Relaxed structures: P63/mmc MoSe2(0001) on Fm-3m LiI(100)

9 cells of MoSe2(0001) on 5 of LiI(100), with [1-100] along [001]; the film is strained by +4.1% and +0.2% in the plane and −0.8% along its normal. The learned potential PET-MAD placed the film on the substrate, for up to three pairs of terminations. DFT then relaxed up to 6 Å on each side of the interface, with the rest of the substrate held and the rest of the film rigid, and the same atoms of each slab alone.

The interface (35 I, 35 Li, 36 Mo and 72 Se atoms), relaxed in r2SCAN+rVV10:
178
Lattice="4.2215 4.2215 0 -12.6645 8.443 0 0 0 57.6" pbc="T T F"
I -2.106 2.107 6.704
I -6.327 6.328 6.704
I -2.106 6.328 6.704
I -10.549 10.55 6.704
I -6.327 10.55 6.704
Li -4.216 4.223 6.97
Li 0.005 4.223 6.97
Li -12.659 8.444 6.97
Li -8.438 8.444 6.97
Li -4.216 8.444 6.97
Li -2.097 2.118 9.633
Li -6.319 6.339 9.633
Li -2.097 6.339 9.633
Li -10.54 10.561 9.633
Li -6.319 10.561 9.633
I -4.218 4.219 9.764
I 0.003 4.219 9.764
I -12.661 8.441 9.764
I -8.44 8.441 9.764
I -4.218 8.441 9.764
Li 0 0 12.683
I -2.111 2.111 12.683
I 2.111 2.111 12.683
Li -4.221 4.221 12.683
Li 0 4.221 12.683
I -6.332 6.332 12.683
I -2.111 6.332 12.683
Li -8.443 8.443 12.683
Li -4.221 8.443 12.683
I -6.332 10.554 12.683
I 0 0 15.668
Li -2.111 2.111 15.668
Li 2.111 2.111 15.668
I -4.221 4.221 15.668
I 0 4.221 15.668
Li -6.332 6.332 15.668
Li -2.111 6.332 15.668
I -8.443 8.443 15.668
I -4.221 8.443 15.668
Li -6.332 10.554 15.668
Li 0 0 18.653
I -2.111 2.111 18.653
I 2.111 2.111 18.653
Li -4.221 4.221 18.653
Li 0 4.221 18.653
I -6.332 6.332 18.653
I -2.111 6.332 18.653
Li -8.443 8.443 18.653
Li -4.221 8.443 18.653
I -6.332 10.554 18.653
I -0.003 0.009 21.59
I -4.22 4.234 21.591
I -0.006 4.226 21.592
I -4.226 8.449 21.59
I -8.446 8.451 21.59
Li -2.12 2.115 21.68
Li 2.108 2.122 21.677
Li -6.341 6.338 21.68
Li -2.108 6.345 21.678
Li -6.336 10.562 21.677
Li -0.001 0.019 24.413
Li -4.217 4.247 24.414
Li -0.013 4.228 24.417
Li -8.443 8.464 24.412
Li -4.237 8.451 24.413
I -2.126 2.111 24.627
I 2.113 2.13 24.616
I -6.347 6.338 24.624
I -2.099 6.361 24.613
I -6.333 10.569 24.617
Se -0.855 3.046 28.143
Se 2.422 3.98 28.139
Se -6.492 4.439 28.138
Se -3.218 5.374 28.139
Se 0.071 6.321 28.137
Se -8.831 6.795 28.141
Se -5.547 7.737 28.143
Se -11.189 9.126 28.138
Se -7.909 10.071 28.138
Mo -0.403 1.153 29.772
Mo -2.749 3.496 29.77
Mo 0.538 4.44 29.774
Mo -5.096 5.842 29.77
Mo -1.814 6.777 29.769
Mo -10.723 7.247 29.769
Mo -7.437 8.192 29.772
Mo -4.151 9.13 29.773
Mo -9.789 10.532 29.769
Se -0.862 3.039 31.404
Se 2.421 3.976 31.404
Se -6.49 4.442 31.403
Se -3.212 5.38 31.402
Se 0.072 6.322 31.404
Se -8.836 6.793 31.403
Se -5.552 7.73 31.403
Se -11.184 9.132 31.402
Se -7.903 10.074 31.402
Se -0.424 1.135 34.609
Se -2.769 3.481 34.609
Se 0.514 4.419 34.609
Se -5.114 5.826 34.609
Se -1.831 6.764 34.609
Se -10.743 7.233 34.609
Se -7.46 8.171 34.609
Se -4.176 9.109 34.609
Se -9.805 10.516 34.609
Mo -0.884 3.02 36.247
Mo 2.4 3.958 36.247
Mo -6.513 4.427 36.247
Mo -3.229 5.365 36.247
Mo 0.054 6.303 36.247
Mo -8.858 6.772 36.247
Mo -5.574 7.71 36.247
Mo -11.203 9.118 36.247
Mo -7.92 10.056 36.247
Se -0.424 1.134 37.886
Se -2.769 3.48 37.886
Se 0.514 4.418 37.886
Se -5.115 5.825 37.886
Se -1.831 6.763 37.886
Se -10.743 7.232 37.886
Se -7.46 8.17 37.886
Se -4.177 9.108 37.886
Se -9.805 10.515 37.886
Se -0.88 3.021 41.123
Se 2.403 3.959 41.123
Se -6.509 4.428 41.123
Se -3.225 5.366 41.123
Se 0.058 6.305 41.123
Se -8.854 6.774 41.123
Se -5.571 7.712 41.123
Se -11.199 9.119 41.123
Se -7.916 10.057 41.123
Mo -0.42 1.137 42.76
Mo -2.765 3.482 42.76
Mo 0.518 4.42 42.76
Mo -5.11 5.827 42.76
Mo -1.827 6.765 42.76
Mo -10.739 7.234 42.76
Mo -7.456 8.172 42.76
Mo -4.172 9.111 42.76
Mo -9.801 10.518 42.76
Se -0.879 3.021 44.397
Se 2.405 3.959 44.397
Se -6.508 4.428 44.397
Se -3.224 5.366 44.397
Se 0.059 6.304 44.397
Se -8.853 6.773 44.397
Se -5.569 7.711 44.397
Se -11.198 9.119 44.397
Se -7.915 10.057 44.397
Se -0.446 1.12 47.632
Se -2.792 3.465 47.632
Se 0.492 4.403 47.632
Se -5.137 5.811 47.632
Se -1.853 6.749 47.632
Se -10.765 7.218 47.632
Se -7.482 8.156 47.632
Se -4.199 9.094 47.632
Se -9.827 10.501 47.632
Mo -0.905 3.006 49.259
Mo 2.379 3.944 49.259
Mo -6.533 4.414 49.259
Mo -3.25 5.352 49.259
Mo 0.034 6.29 49.259
Mo -8.879 6.759 49.259
Mo -5.595 7.697 49.259
Mo -11.224 9.104 49.259
Mo -7.94 10.042 49.259
Se -0.444 1.12 50.892
Se -2.789 3.466 50.892
Se 0.494 4.404 50.892
Se -5.135 5.811 50.892
Se -1.851 6.749 50.892
Se -10.763 7.218 50.892
Se -7.48 8.156 50.892
Se -4.196 9.094 50.892
Se -9.825 10.501 50.892

The strained slab of P63/mmc MoSe2(0001) alone (36 Mo and 72 Se atoms), relaxed in r2SCAN+rVV10:
108
Lattice="4.2215 4.2215 0 -12.6645 8.443 0 0 0 35.84" pbc="T T F"
Se -0.869 3.042 6.534
Se 2.415 3.98 6.534
Se -6.498 4.449 6.534
Se -3.214 5.387 6.534
Se 0.069 6.325 6.534
Se -8.843 6.794 6.534
Se -5.56 7.732 6.534
Se -11.188 9.139 6.534
Se -7.905 10.078 6.534
Mo -0.408 1.157 8.166
Mo -2.754 3.502 8.166
Mo 0.53 4.44 8.166
Mo -5.099 5.848 8.166
Mo -1.816 6.785 8.166
Mo -10.728 7.255 8.166
Mo -7.444 8.193 8.166
Mo -4.161 9.131 8.166
Mo -9.79 10.538 8.166
Se -0.869 3.042 9.799
Se 2.414 3.98 9.799
Se -6.498 4.449 9.799
Se -3.214 5.387 9.799
Se 0.069 6.325 9.799
Se -8.843 6.794 9.799
Se -5.56 7.732 9.799
Se -11.188 9.139 9.799
Se -7.905 10.077 9.799
Se -0.442 1.129 13.027
Se -2.788 3.474 13.027
Se 0.496 4.412 13.027
Se -5.133 5.819 13.027
Se -1.849 6.757 13.027
Se -10.762 7.226 13.027
Se -7.478 8.165 13.027
Se -4.195 9.103 13.027
Se -9.823 10.51 13.027
Mo -0.902 3.013 14.665
Mo 2.381 3.951 14.665
Mo -6.531 4.42 14.665
Mo -3.248 5.359 14.665
Mo 0.036 6.297 14.665
Mo -8.876 6.766 14.665
Mo -5.593 7.704 14.665
Mo -11.222 9.111 14.665
Mo -7.938 10.049 14.665
Se -0.443 1.128 16.303
Se -2.788 3.473 16.303
Se 0.496 4.411 16.303
Se -5.133 5.818 16.303
Se -1.85 6.756 16.303
Se -10.762 7.226 16.303
Se -7.479 8.164 16.303
Se -4.195 9.102 16.303
Se -9.824 10.509 16.303
Se -0.898 3.015 19.541
Se 2.385 3.953 19.541
Se -6.527 4.422 19.541
Se -3.244 5.36 19.541
Se 0.04 6.298 19.541
Se -8.872 6.767 19.541
Se -5.589 7.705 19.541
Se -11.218 9.112 19.541
Se -7.934 10.05 19.541
Mo -0.438 1.13 21.178
Mo -2.783 3.475 21.178
Mo 0.5 4.413 21.178
Mo -5.129 5.821 21.178
Mo -1.845 6.759 21.178
Mo -10.758 7.228 21.178
Mo -7.474 8.166 21.178
Mo -4.191 9.104 21.178
Mo -9.819 10.511 21.178
Se -0.897 3.014 22.815
Se 2.386 3.952 22.815
Se -6.526 4.421 22.815
Se -3.242 5.36 22.815
Se 0.041 6.298 22.815
Se -8.871 6.767 22.815
Se -5.588 7.705 22.815
Se -11.216 9.112 22.815
Se -7.933 10.05 22.815
Se -0.465 1.113 26.05
Se -2.81 3.459 26.05
Se 0.473 4.397 26.05
Se -5.155 5.804 26.05
Se -1.872 6.742 26.05
Se -10.784 7.211 26.05
Se -7.5 8.149 26.05
Se -4.217 9.087 26.05
Se -9.846 10.495 26.05
Mo -0.923 3 27.677
Mo 2.36 3.938 27.677
Mo -6.552 4.407 27.677
Mo -3.268 5.345 27.677
Mo 0.015 6.283 27.677
Mo -8.897 6.752 27.677
Mo -5.613 7.69 27.677
Mo -11.242 9.098 27.677
Mo -7.959 10.036 27.677
Se -0.462 1.114 29.31
Se -2.808 3.459 29.31
Se 0.476 4.397 29.31
Se -5.153 5.804 29.31
Se -1.869 6.742 29.31
Se -10.782 7.211 29.31
Se -7.498 8.149 29.31
Se -4.215 9.088 29.31
Se -9.844 10.495 29.31
